Relaxed structures from a DFT study of a single Cu adatom on TiN(111), with a full layer of O in the places of the next N, and H on one O in three

They can include metastable forms and reference structures, such as a clean host or a free molecule. Learned potentials proposed many of the starting structures, and made any amorphous part.

A clean slab (H4N36O24Ti48), relaxed in r2SCAN+rVV10 with the first 48 atoms held:
112
Lattice="10.3475 0 0 -5.1737 8.9612 0 0 0 25.8" pbc="T T F"
O 4.307 1.491 2
O 9.481 1.491 2
O 1.72 2.984 2
O 6.894 2.984 2
O -0.866 4.478 2
O 4.307 4.478 2
O 1.72 5.971 2
O 6.894 5.971 2
O -0.866 7.465 2
O 4.307 7.465 2
O -3.453 8.958 2
O 1.72 8.958 2
Ti 0.858 1.491 2.95
Ti 6.032 1.491 2.95
Ti 3.445 2.984 2.95
Ti 8.619 2.984 2.95
Ti 0.858 4.478 2.95
Ti 6.032 4.478 2.95
Ti -1.729 5.971 2.95
Ti 3.445 5.971 2.95
Ti 0.858 7.465 2.95
Ti 6.032 7.465 2.95
Ti -1.729 8.958 2.95
Ti 3.445 8.958 2.95
N 2.583 1.491 4.17
N 7.757 1.491 4.17
N -0.004 2.984 4.17
N 5.17 2.984 4.17
N 2.583 4.478 4.17
N 7.756 4.478 4.17
N -0.004 5.971 4.17
N 5.17 5.971 4.17
N -2.591 7.465 4.17
N 2.583 7.465 4.17
N -0.004 8.958 4.17
N 5.17 8.958 4.17
Ti 4.307 1.491 5.389
Ti 9.481 1.491 5.389
Ti 1.72 2.984 5.389
Ti 6.894 2.984 5.389
Ti -0.866 4.478 5.389
Ti 4.307 4.478 5.389
Ti 1.72 5.971 5.389
Ti 6.894 5.971 5.389
Ti -0.866 7.465 5.389
Ti 4.307 7.465 5.389
Ti -3.453 8.958 5.389
Ti 1.72 8.958 5.389
N 0.857 1.494 6.613
N 6.03 1.494 6.613
N 3.448 2.984 6.613
N 8.622 2.984 6.613
N 0.857 4.475 6.613
N 6.03 4.475 6.613
N -1.73 5.974 6.613
N 3.443 5.974 6.613
N 0.861 7.465 6.613
N 6.035 7.465 6.613
N -1.73 8.955 6.613
N 3.443 8.955 6.613
Ti 2.583 1.491 7.836
Ti 7.757 1.491 7.836
Ti 2.583 4.478 7.836
Ti 7.756 4.478 7.836
Ti -0.004 5.971 7.836
Ti 5.17 5.971 7.836
Ti -0.004 8.958 7.836
Ti 5.17 8.958 7.836
Ti -0.004 2.984 7.852
Ti 5.17 2.984 7.852
Ti -2.591 7.465 7.852
Ti 2.583 7.465 7.852
N -0.861 1.501 9.069
N 4.313 1.501 9.069
N 1.709 2.984 9.069
N 6.883 2.984 9.069
N -0.861 4.468 9.069
N 4.313 4.468 9.069
N -3.447 5.981 9.069
N 1.726 5.981 9.069
N -0.878 7.465 9.069
N 4.296 7.465 9.069
N -3.447 8.948 9.069
N 1.726 8.948 9.069
Ti 3.486 0.068 10.251
Ti 8.659 0.068 10.251
Ti 0.899 1.42 10.251
Ti 6.073 1.42 10.251
Ti 3.364 2.984 10.251
Ti 8.538 2.984 10.251
Ti 0.899 4.548 10.251
Ti 6.073 4.548 10.251
Ti -1.688 5.901 10.251
Ti 3.486 5.901 10.251
Ti 0.777 7.465 10.251
Ti 5.951 7.465 10.251
O 2.583 1.491 11.271
O 7.757 1.491 11.271
O 2.583 4.478 11.271
O 7.756 4.478 11.271
O -0.004 5.971 11.271
O 5.17 5.971 11.271
O -0.004 8.958 11.271
O 5.17 8.958 11.271
O -0.004 2.984 11.382
O 5.17 2.984 11.382
O -2.591 7.465 11.382
O 2.583 7.465 11.382
H -0.004 2.984 12.345
H 5.17 2.984 12.345
H -2.591 7.465 12.345
H 2.583 7.465 12.345

A clean slab (H4N36O24Ti48), relaxed in rev-vdW-DF2 with the first 48 atoms held:
112
Lattice="10.3475 0 0 -5.1737 8.9612 0 0 0 25.8" pbc="T T F"
O 4.307 1.491 2
O 9.481 1.491 2
O 1.72 2.984 2
O 6.894 2.984 2
O -0.866 4.478 2
O 4.307 4.478 2
O 1.72 5.971 2
O 6.894 5.971 2
O -0.866 7.465 2
O 4.307 7.465 2
O -3.453 8.958 2
O 1.721 8.958 2
Ti 0.858 1.491 2.95
Ti 6.032 1.491 2.95
Ti 3.445 2.984 2.95
Ti 8.619 2.984 2.95
Ti 0.858 4.478 2.95
Ti 6.032 4.478 2.95
Ti -1.729 5.971 2.95
Ti 3.445 5.971 2.95
Ti 0.858 7.465 2.95
Ti 6.032 7.465 2.95
Ti -1.729 8.958 2.95
Ti 3.445 8.958 2.95
N 2.583 1.491 4.17
N 7.757 1.491 4.17
N -0.004 2.984 4.17
N 5.17 2.984 4.17
N 2.583 4.478 4.17
N 7.756 4.478 4.17
N -0.004 5.971 4.17
N 5.17 5.971 4.17
N -2.591 7.465 4.17
N 2.583 7.465 4.17
N -0.004 8.958 4.17
N 5.17 8.958 4.17
Ti 4.307 1.491 5.389
Ti 9.481 1.491 5.389
Ti 1.72 2.984 5.389
Ti 6.894 2.984 5.389
Ti -0.866 4.478 5.389
Ti 4.307 4.478 5.389
Ti 1.72 5.971 5.389
Ti 6.894 5.971 5.389
Ti -0.866 7.465 5.389
Ti 4.307 7.465 5.389
Ti -3.453 8.958 5.389
Ti 1.721 8.958 5.389
N 0.857 1.494 6.617
N 6.03 1.494 6.617
N 3.448 2.984 6.617
N 8.622 2.984 6.617
N 0.857 4.475 6.617
N 6.03 4.475 6.617
N -1.73 5.974 6.617
N 3.443 5.974 6.617
N 0.861 7.465 6.617
N 6.035 7.465 6.617
N -1.73 8.955 6.617
N 3.443 8.955 6.617
Ti 2.583 1.491 7.842
Ti 7.757 1.491 7.842
Ti 2.583 4.478 7.842
Ti 7.756 4.478 7.842
Ti -0.004 5.971 7.842
Ti 5.17 5.971 7.842
Ti -0.004 8.958 7.842
Ti 5.17 8.958 7.842
Ti -0.004 2.984 7.857
Ti 5.17 2.984 7.857
Ti -2.591 7.465 7.857
Ti 2.583 7.465 7.857
N -0.861 1.501 9.074
N 4.313 1.501 9.074
N 1.709 2.984 9.074
N 6.882 2.984 9.074
N -0.861 4.468 9.074
N 4.313 4.468 9.074
N -3.447 5.981 9.074
N 1.726 5.981 9.074
N -0.878 7.465 9.074
N 4.296 7.465 9.074
N -3.447 8.948 9.074
N 1.726 8.948 9.074
Ti 3.485 0.066 10.26
Ti 8.658 0.066 10.26
Ti 0.898 1.422 10.26
Ti 6.072 1.422 10.26
Ti 3.366 2.984 10.26
Ti 8.54 2.984 10.26
Ti 0.898 4.546 10.26
Ti 6.072 4.546 10.26
Ti -1.689 5.903 10.26
Ti 3.485 5.903 10.26
Ti 0.779 7.465 10.26
Ti 5.953 7.465 10.26
O 2.583 1.491 11.291
O 7.757 1.491 11.291
O 2.583 4.478 11.291
O 7.756 4.478 11.291
O -0.004 5.971 11.291
O 5.17 5.971 11.291
O -0.004 8.958 11.291
O 5.17 8.958 11.291
O -0.004 2.984 11.402
O 5.17 2.984 11.402
O -2.591 7.465 11.402
O 2.583 7.465 11.402
H -0.004 2.984 12.375
H 5.17 2.984 12.375
H -2.591 7.465 12.375
H 2.583 7.465 12.375

A clean slab (H4N36O24Ti48), relaxed in RPBE with the first 48 atoms held:
112
Lattice="10.3475 0 0 -5.1737 8.9612 0 0 0 25.8" pbc="T T F"
O 4.307 1.491 2
O 9.481 1.491 2
O 1.72 2.984 2
O 6.894 2.984 2
O -0.866 4.478 2
O 4.307 4.478 2
O 1.72 5.971 2
O 6.894 5.971 2
O -0.866 7.465 2
O 4.307 7.465 2
O -3.453 8.958 2
O 1.721 8.958 2
Ti 0.858 1.491 2.95
Ti 6.032 1.491 2.95
Ti 3.445 2.984 2.95
Ti 8.619 2.984 2.95
Ti 0.858 4.478 2.95
Ti 6.032 4.478 2.95
Ti -1.729 5.971 2.95
Ti 3.445 5.971 2.95
Ti 0.858 7.465 2.95
Ti 6.032 7.465 2.95
Ti -1.729 8.958 2.95
Ti 3.445 8.958 2.95
N 2.583 1.491 4.17
N 7.757 1.491 4.17
N -0.004 2.984 4.17
N 5.17 2.984 4.17
N 2.583 4.478 4.17
N 7.756 4.478 4.17
N -0.004 5.971 4.17
N 5.17 5.971 4.17
N -2.591 7.465 4.17
N 2.583 7.465 4.17
N -0.004 8.958 4.17
N 5.17 8.958 4.17
Ti 4.307 1.491 5.389
Ti 9.481 1.491 5.389
Ti 1.72 2.984 5.389
Ti 6.894 2.984 5.389
Ti -0.866 4.478 5.389
Ti 4.307 4.478 5.389
Ti 1.72 5.971 5.389
Ti 6.894 5.971 5.389
Ti -0.866 7.465 5.389
Ti 4.307 7.465 5.389
Ti -3.453 8.958 5.389
Ti 1.721 8.958 5.389
N 0.857 1.493 6.645
N 6.03 1.493 6.645
N 3.448 2.984 6.645
N 8.622 2.984 6.645
N 0.857 4.475 6.645
N 6.03 4.475 6.645
N -1.73 5.974 6.645
N 3.443 5.974 6.645
N 0.861 7.465 6.645
N 6.035 7.465 6.645
N -1.73 8.956 6.645
N 3.443 8.956 6.645
Ti 2.583 1.491 7.891
Ti 7.757 1.491 7.891
Ti -0.004 2.984 7.901
Ti 5.17 2.984 7.901
Ti 2.583 4.478 7.891
Ti 7.756 4.478 7.891
Ti -0.004 5.971 7.891
Ti 5.17 5.971 7.891
Ti -2.591 7.465 7.901
Ti 2.583 7.465 7.901
Ti -0.004 8.958 7.891
Ti 5.17 8.958 7.891
N -0.861 1.501 9.142
N 4.313 1.501 9.142
N 1.709 2.984 9.142
N 6.883 2.984 9.142
N -0.861 4.468 9.142
N 4.313 4.468 9.142
N -3.447 5.981 9.142
N 1.726 5.981 9.142
N -0.878 7.465 9.142
N 4.296 7.465 9.142
N -3.447 8.948 9.142
N 1.726 8.948 9.142
Ti 3.485 0.066 10.343
Ti 8.659 0.066 10.343
Ti 0.898 1.421 10.343
Ti 6.072 1.421 10.343
Ti 3.365 2.984 10.343
Ti 8.539 2.984 10.343
Ti 0.898 4.547 10.343
Ti 6.072 4.547 10.343
Ti -1.689 5.902 10.343
Ti 3.485 5.902 10.343
Ti 0.778 7.465 10.343
Ti 5.952 7.465 10.343
O 2.583 1.491 11.394
O 7.757 1.491 11.394
O 2.583 4.478 11.394
O 7.756 4.478 11.394
O -0.004 5.971 11.394
O 5.17 5.971 11.394
O -0.004 8.958 11.394
O 5.17 8.958 11.394
O -0.004 2.984 11.517
O 5.17 2.984 11.517
O -2.591 7.465 11.517
O 2.583 7.465 11.517
H -0.004 2.984 12.486
H 5.17 2.984 12.486
H -2.591 7.465 12.486
H 2.583 7.465 12.486
